Relaxed surfaces of Cs4Ga2F7O2NH4 (P1)

Miller indices refer to the conventional cell with roughly a = 7.3 Å, b = 7.8 Å, c = 6.8 Å, alpha = 90.0°, beta = 113.0°, gamma = 90.0°. A slab's termination, or an adsorbate's site, needn't be the most stable one. Unless it was free, the lattice is the bulk crystal's, which may come from another functional.

A (-121) slab (16 Cs, 28 F, 8 Ga, 16 H, 4 N and 8 O atoms), relaxed in r2SCAN with the first 31 atoms held:
80
Lattice="7.6332 0 0 1.0393 13.6037 0 0 0 29.794" pbc="T T F"
F 0.7 0.207 12.781
F 2.707 1.891 12.854
Cs 3.771 4.691 12.851
Cs 5.743 10.594 13.319
Ga 2.438 0.061 13.514
Ga 6.715 6.9 13.504
O 4.912 7.529 13.543
H 4.785 0.58 13.573
Cs 7.741 3.127 13.644
F 0.881 6.182 13.651
Cs 2.157 9.107 13.855
N 4.238 0.029 14.231
F 2.995 11.942 14.178
H 4.799 7.778 14.473
H 2.971 2.731 14.742
F 6.248 5.447 14.664
F 7.18 8.097 15.037
H 4.178 0.633 15.052
F 1.713 0.822 15.24
O 2.775 3.314 15.489
F 4.784 8.969 16.057
F 6.791 10.652 16.131
Cs 7.855 13.452 16.127
Cs 1.155 5.751 16.595
Ga 2.127 2.057 16.78
O 0.323 2.686 16.82
Ga 6.522 8.822 16.79
H 1.236 9.341 16.849
F 3.926 1.339 16.928
Cs 4.192 11.888 16.92
Cs 5.202 4.264 17.132
H 4.469 12.608 8.159
H 7.811 4.639 8.269
H 7.026 3.234 8.485
F 3.304 10.416 8.806
N 7.53 3.967 8.974
O 4.407 13.029 9.021
Cs 8.222 9.807 9.652
F 7.015 6.558 9.758
F 4.606 5.147 9.927
Cs 1.964 1.737 10.04
Ga 6.384 4.806 10.201
Ga 3.677 11.679 10.162
Cs 4.568 8.097 10.29
O 1.902 12.409 10.301
F 5.507 10.98 10.407
Cs 5.764 0.155 10.685
F 6.004 3.121 11.077
H 1.857 12.65 11.238
H 7.447 7.5 11.403
F 3.187 10.322 11.465
F 4.15 12.946 11.769
F 6.469 5.454 12.005
O 7.3 8.102 12.148
F 6.046 7.093 17.467
N 0.698 8.791 17.514
H 7.755 2.716 17.763
F 1.66 0.607 17.911
H 6.929 11.504 17.966
F 2.606 3.275 18.329
H 8.254 9.424 18.314
F 5.801 9.582 18.46
O 6.741 12.127 18.68
F 7.657 4.439 19.311
Cs 3.377 8.456 19.316
F 2.296 5.693 19.382
Ga 1.7 3.93 19.91
Cs 4.06 0.907 19.968
O 4.278 11.484 19.979
Ga 6.161 10.953 20.091
F 1.052 2.199 20.231
Cs 7.245 7.309 20.229
F 7.934 10.165 20.164
Cs 1.499 12.943 20.409
H 4.008 11.181 20.853
F 5.57 9.479 21.127
N 2.796 3.903 21.415
F 6.538 12.232 21.41
H 3.102 4.809 21.743
H 2.399 3.4 22.198

A (1-10) slab (8 Cs, 14 F, 4 Ga, 8 H, 2 N and 4 O atoms), relaxed in r2SCAN with the first 15 atoms held:
40
Lattice="6.5921 0 0 2.9213 9.7793 0 0 0 27.1947" pbc="T T F"
Ga 6.51 1.374 11.711
Cs 3.233 3.288 12.519
F 6.461 3.183 12.6
F 1.349 0.788 12.887
O 5.244 0.788 13.024
Cs 2.813 7.782 13.467
H 5.392 1.434 13.728
F 7.869 5.243 13.664
F 5.222 5.351 13.704
H 1.052 2.033 14.45
Ga 6.497 4.131 14.385
F 4.949 3.061 14.95
H 5.316 6.914 14.918
N 1.116 2.805 15.115
Cs 3.382 0.578 15.54
H 4.309 7.318 7.88
F 0.167 -0.001 8.292
Cs 2.816 1.067 8.392
H 3.592 6.166 8.78
N 3.945 7.116 8.803
F 7.42 8.571 8.882
Ga 2.59 8.297 9.353
H 5.701 1.488 9.56
O 5.218 1.745 10.358
F 1.297 2.084 10.579
F 8.507 7.034 10.638
Cs 6.413 5.142 10.67
F 3.146 9.306 10.871
Cs 6.199 8.91 11.679
O 5.128 7.592 15.582
H 7.226 2.478 15.949
F 7.86 7.743 15.861
F 6.511 5.211 15.997
Cs 3.068 5.013 16.39
Ga 6.367 7.069 16.985
F 6.332 8.81 17.81
O 5.034 6.36 18.135
F 7.746 6.433 18.114
Cs 3.075 8.504 18.172
H 5.534 5.998 18.871
